Relaxed structures from a DFT study of these cases:
- rutile TiO2 with 1 N for O and 1 interstitial H in 8 formula units; lowest arrangement found, stress-free
- anatase TiO2 with 1 N for O and 1 interstitial H in 8 formula units; lowest arrangement found, stress-free

They can include metastable forms, forms that only their symmetry keeps from distorting, and reference structures, such as a clean host or a free molecule. Many lattices were held, and may come from another functional. Learned potentials proposed many of the starting structures, and made any amorphous part.

A crystal, started in the rutile structure (Ti8HNO15), relaxed in PBEsol with the lattice free:
{"group": "Cm", "cell": {"a": 9.116, "b": 11.792, "c": 6.51, "beta": 134.21}, "sites": [["H", "2a", 0.2317, 0.5, 0.5371], ["N", "2a", 0.2064, 0.5, 0.6708], ["O", "2a", 0.1965, 0, 0.6856], ["O", "2a", 0.3056, 0.5, 0.3225], ["O", "2a", 0.3102, 0, 0.3184], ["O", "4b", 0.0111, 0.3762, 0.8108], ["O", "4b", 0.0158, 0.1259, 0.8209], ["O", "4b", 0.1989, 0.2494, 0.6897], ["O", "4b", 0.3057, 0.2527, 0.3107], ["O", "4b", 0.4906, 0.1249, 0.1817], ["O", "4b", 0.4966, 0.3738, 0.1933], ["Ti", "2a", 0.0114, 0, 0.0332], ["Ti", "2a", 0.485, 0, 0.9842], ["Ti", "4b", 0.0015, 0.3744, 0.5084], ["Ti", "4b", 0.4961, 0.3738, 0.5119], ["Ti", "4b", 0.4968, 0.2498, 0.0011]]}

A crystal, started in the rutile structure (Ti8HNO15), relaxed in r2SCAN+rVV10 with the lattice free:
{"group": "Cm", "cell": {"a": 9.106, "b": 11.838, "c": 6.495, "beta": 134.21}, "sites": [["H", "2a", 0.2308, 0.5, 0.5411], ["N", "2a", 0.2063, 0.5, 0.6736], ["O", "2a", 0.1969, 0, 0.6864], ["O", "2a", 0.3056, 0.5, 0.3208], ["O", "2a", 0.3102, 0, 0.3188], ["O", "4b", 0.0106, 0.376, 0.8106], ["O", "4b", 0.0162, 0.1259, 0.8217], ["O", "4b", 0.1986, 0.2496, 0.6897], ["O", "4b", 0.3053, 0.2531, 0.3116], ["O", "4b", 0.4903, 0.1249, 0.1823], ["O", "4b", 0.4971, 0.3737, 0.1945], ["Ti", "2a", 0.0111, 0, 0.034], ["Ti", "2a", 0.4871, 0, 0.9827], ["Ti", "4b", 0.0003, 0.3741, 0.5032], ["Ti", "4b", 0.497, 0.374, 0.5117], ["Ti", "4b", 0.497, 0.2497, 0]]}

A crystal, started in the rutile structure (Ti8HNO15), relaxed in LDA with the lattice free:
{"group": "Cm", "cell": {"a": 9.0, "b": 11.709, "c": 6.442, "beta": 134.04}, "sites": [["H", "2a", 0.2355, 0.5, 0.536], ["N", "2a", 0.2062, 0.5, 0.6681], ["O", "2a", 0.1961, 0, 0.6835], ["O", "2a", 0.3028, 0.5, 0.3249], ["O", "2a", 0.3089, 0, 0.3213], ["O", "4b", 0.0127, 0.3759, 0.8129], ["O", "4b", 0.018, 0.1255, 0.8245], ["O", "4b", 0.1984, 0.2495, 0.6879], ["O", "4b", 0.3038, 0.253, 0.3129], ["O", "4b", 0.4871, 0.1248, 0.1805], ["O", "4b", 0.4929, 0.3736, 0.1923], ["Ti", "2a", 0.0092, 0, 0.033], ["Ti", "2a", 0.4902, 0, 0.9846], ["Ti", "4b", 0.0003, 0.3745, 0.5011], ["Ti", "4b", 0.4993, 0.2497, 0.0019], ["Ti", "4b", 0.4996, 0.3738, 0.5143]]}
